Relaxed crystal structures

PbO2 (Pnma), relaxed in r2SCAN:
{"group": "Pnma", "cell": {"a": 8.089, "b": 3.512, "c": 5.632}, "sites": [["Pb", "4c", 0.1642, 0.25, 0.1501], ["O", "4c", 0.3641, 0.25, 0.8819], ["O", "4c", 0.39, 0.25, 0.3957]]}

Pb24O47F (Pm), no spin, relaxed in r2SCAN:
{"group": "Pm", "cell": {"a": 8.115, "b": 10.578, "c": 11.282, "beta": 90.21}, "sites": [["Pb", "1a", 0.1642, 0, 0.075], ["Pb", "1a", 0.1682, 0, 0.5825], ["Pb", "1a", 0.6855, 0, 0.1833], ["Pb", "1a", 0.6667, 0, 0.6825], ["Pb", "2c", 0.1694, 0.3333, 0.0833], ["Pb", "2c", 0.1651, 0.3344, 0.5857], ["Pb", "2c", 0.6692, 0.3329, 0.1819], ["Pb", "2c", 0.6657, 0.3339, 0.6821], ["Pb", "1b", 0.8395, 0.5, 0.4324], ["Pb", "1b", 0.8412, 0.5, 0.9326], ["Pb", "1b", 0.3416, 0.5, 0.3348], ["Pb", "1b", 0.3408, 0.5, 0.835], ["Pb", "2c", 0.8394, 0.1664, 0.4351], ["Pb", "2c", 0.8386, 0.168, 0.9307], ["Pb", "2c", 0.342, 0.1735, 0.3381], ["Pb", "2c", 0.3395, 0.1676, 0.8319], ["O", "1a", 0.3638, 0, 0.4381], ["O", "1a", 0.3655, 0, 0.9467], ["O", "1a", 0.8761, 0, 0.3196], ["O", "1a", 0.8651, 0, 0.8173], ["F", "1a", 0.4073, 0, 0.1918], ["O", "1a", 0.3935, 0, 0.7025], ["O", "1a", 0.8967, 0, 0.058], ["O", "1a", 0.8942, 0, 0.5605], ["O", "2c", 0.3687, 0.3372, 0.4528], ["O", "2c", 0.3681, 0.3323, 0.9503], ["O", "2c", 0.8651, 0.3294, 0.3174], ["O", "2c", 0.8659, 0.334, 0.8165], ["O", "2c", 0.3963, 0.3349, 0.2082], ["O", "2c", 0.3924, 0.3338, 0.7067], ["O", "2c", 0.8962, 0.3326, 0.0607], ["O", "2c", 0.8922, 0.3327, 0.5604], ["O", "1b", 0.6429, 0.5, 0.0667], ["O", "1b", 0.6406, 0.5, 0.5667], ["O", "1b", 0.1423, 0.5, 0.1997], ["O", "1b", 0.1391, 0.5, 0.701], ["O", "1b", 0.6174, 0.5, 0.3099], ["O", "1b", 0.6129, 0.5, 0.8101], ["O", "1b", 0.1111, 0.5, 0.4565], ["O", "1b", 0.1149, 0.5, 0.9565], ["O", "2c", 0.6443, 0.1645, 0.0681], ["O", "2c", 0.6385, 0.1662, 0.5661], ["O", "2c", 0.1572, 0.1599, 0.197], ["O", "2c", 0.1397, 0.1661, 0.6995], ["O", "2c", 0.6109, 0.1597, 0.3081], ["O", "2c", 0.6123, 0.1668, 0.8092], ["O", "2c", 0.1159, 0.1687, 0.4579], ["O", "2c", 0.1124, 0.1681, 0.9549]]}

Pb24O47(OH) (Pm), no spin, relaxed in r2SCAN:
{"group": "Pm", "cell": {"a": 10.039, "b": 10.248, "c": 9.927, "beta": 89.74}, "sites": [["Pb", "1a", 0, 0, 0], ["Pb", "1a", 0.5232, 0, 0.005], ["Pb", "1a", 0.0167, 0, 0.5067], ["Pb", "1a", 0.5141, 0, 0.5075], ["Pb", "2c", 0.0156, 0.3326, 0.0074], ["Pb", "2c", 0.5153, 0.3335, 0.0068], ["Pb", "2c", 0.0161, 0.3336, 0.5059], ["Pb", "2c", 0.516, 0.3344, 0.5093], ["Pb", "1b", 0.2639, 0.5, 0.2544], ["Pb", "1b", 0.7646, 0.5, 0.2564], ["Pb", "1b", 0.2642, 0.5, 0.7571], ["Pb", "1b", 0.7688, 0.5, 0.7596], ["Pb", "2c", 0.273, 0.1724, 0.2628], ["Pb", "2c", 0.7651, 0.1671, 0.2596], ["Pb", "2c", 0.2644, 0.1667, 0.7585], ["Pb", "2c", 0.7633, 0.1684, 0.7518], ["O", "1a", 0.1873, 0, 0.1324], ["O", "1a", 0.6755, 0, 0.1568], ["O", "1a", 0.1736, 0, 0.6571], ["O", "1a", 0.6704, 0, 0.6555], ["O", "1a", 0.3556, 0, 0.3559], ["O", "1a", 0.8584, 0, 0.3579], ["O", "1a", 0.3483, 0, 0.8724], ["O", "1a", 0.8501, 0, 0.8516], ["O", "2c", 0.1736, 0.3311, 0.1574], ["O", "2c", 0.6718, 0.3324, 0.1576], ["O", "2c", 0.1713, 0.3327, 0.6571], ["O", "2c", 0.6726, 0.3353, 0.6573], ["O", "2c", 0.361, 0.3381, 0.3588], ["O", "2c", 0.8598, 0.3335, 0.3559], ["O", "2c", 0.3573, 0.3329, 0.8577], ["O", "2c", 0.8593, 0.3313, 0.8564], ["O", "1b", 0.4215, 0.5, 0.1058], ["O", "1b", 0.9225, 0.5, 0.1063], ["O", "1b", 0.4224, 0.5, 0.6092], ["O", "1b", 0.9227, 0.5, 0.6063], ["O", "1b", 0.1093, 0.5, 0.4064], ["O", "1b", 0.6104, 0.5, 0.4093], ["O", "1b", 0.1092, 0.5, 0.9091], ["O", "1b", 0.6099, 0.5, 0.9081], ["O", "2c", 0.4229, 0.165, 0.1071], ["O", "2c", 0.9233, 0.1652, 0.1093], ["O", "2c", 0.4209, 0.1661, 0.6074], ["O", "2c", 0.9229, 0.1666, 0.6042], ["O", "2c", 0.1091, 0.1647, 0.4018], ["O", "2c", 0.6054, 0.1667, 0.407], ["O", "2c", 0.1046, 0.1643, 0.9068], ["O", "2c", 0.6077, 0.1677, 0.9045], ["H", "1a", 0.248, 0, 0.0542]]}

LiPb24O48 (P-4), no spin, relaxed in r2SCAN:
{"group": "P-4", "cell": {"a": 10.01, "c": 10.224}, "sites": [["Li", "1a", 0, 0, 0], ["Pb", "4h", 0.0003, 0.2467, 0.2485], ["Pb", "4h", 0.0011, 0.7507, 0.582], ["Pb", "4h", 0.0041, 0.264, 0.9136], ["Pb", "4h", 0.2475, 0.5012, 0.4165], ["Pb", "4h", 0.251, 0.5013, 0.084], ["Pb", "4h", 0.2547, 0.4998, 0.7478], ["O", "4h", 0.0917, 0.8538, 0.0774], ["O", "4h", 0.0937, 0.8448, 0.7529], ["O", "4h", 0.0954, 0.8486, 0.4154], ["O", "4h", 0.0958, 0.3457, 0.415], ["O", "4h", 0.0959, 0.3489, 0.0845], ["O", "4h", 0.1003, 0.3478, 0.7459], ["O", "4h", 0.1535, 0.5918, 0.9151], ["O", "4h", 0.154, 0.5975, 0.5838], ["O", "4h", 0.1547, 0.6008, 0.2486], ["O", "4h", 0.3454, 0.403, 0.9174], ["O", "4h", 0.346, 0.4056, 0.2503], ["O", "4h", 0.3468, 0.4031, 0.5814]]}
